Relaxed surfaces of Sr4V4O11 (Pm)

Miller indices refer to the conventional cell with roughly a = 5.5 Å, b = 7.8 Å, c = 5.5 Å, beta = 91.0°. A slab's termination, or an adsorbate's site, needn't be the most stable one. Unless it was free, the lattice is the bulk crystal's, which may come from another functional.

A (010) slab (44 O, 16 Sr and 16 V atoms), relaxed in r2SCAN with the first 38 atoms held:
76
Lattice="7.7123 0 0 -0.0375 7.876 0 0 0 29.0138" pbc="T T F"
O 1.978 0.018 11.551
O 5.804 0.021 11.551
V 1.96 1.961 11.551
O 3.906 2.002 11.551
V 5.775 2.035 11.551
O 7.686 1.96 11.551
O 1.929 3.959 11.551
O 5.815 3.956 11.551
O 0.031 5.94 11.551
O 3.811 5.898 11.551
V 5.797 5.899 11.551
V 1.9 5.973 11.551
Sr 0.016 0.036 13.332
Sr 3.853 3.974 13.332
Sr 0.049 3.904 13.37
Sr 3.887 7.842 13.37
O 1.95 1.923 13.484
O 5.788 5.861 13.484
O 5.742 2.14 13.613
O 1.867 6.078 13.613
O 3.796 1.503 15.401
V 5.889 1.776 15.401
V 2.047 2.021 15.401
O 0.023 2.094 15.401
O 2.228 3.913 15.401
O 7.633 5.441 15.401
V 2.014 5.714 15.401
O 3.86 6.032 15.401
V 5.884 5.959 15.401
O 6.066 7.851 15.401
O 5.742 2.14 17.189
O 1.867 6.078 17.189
O 1.95 1.923 17.318
O 5.788 5.861 17.318
Sr 0.049 3.904 17.432
Sr 3.887 7.842 17.432
Sr 0.016 0.036 17.47
Sr 3.853 3.974 17.47
O 4.005 2.228 7.518
O 7.581 2.224 7.537
O 0.13 6.166 7.518
O 3.707 6.162 7.537
V 1.952 2.239 7.73
V 5.789 6.177 7.73
V 5.795 1.89 7.799
V 1.921 5.828 7.799
O 5.799 0.131 8.007
O 1.924 4.069 8.007
O 1.953 1.762 9.489
O 5.791 5.7 9.489
O 5.783 2.267 9.553
O 1.908 6.205 9.553
Sr 0.008 0.032 9.734
Sr 3.893 0.006 9.745
Sr 0.018 3.944 9.745
Sr 3.845 3.97 9.734
O 5.806 0.016 19.204
O 7.668 1.979 19.245
O 1.931 3.954 19.204
O 3.793 5.917 19.245
O 1.957 0.031 19.339
V 1.947 1.978 19.317
O 3.921 1.996 19.279
O 5.795 3.969 19.339
O 0.047 5.934 19.279
V 5.785 5.916 19.317
V 5.785 2.008 19.361
V 1.911 5.946 19.361
Sr 3.908 0.015 21.009
Sr 7.7 0.039 21.017
Sr 0.033 3.953 21.009
Sr 3.825 3.977 21.017
O 1.926 2.059 21.185
O 5.763 5.997 21.185
O 5.813 1.927 21.258
O 1.938 5.865 21.258
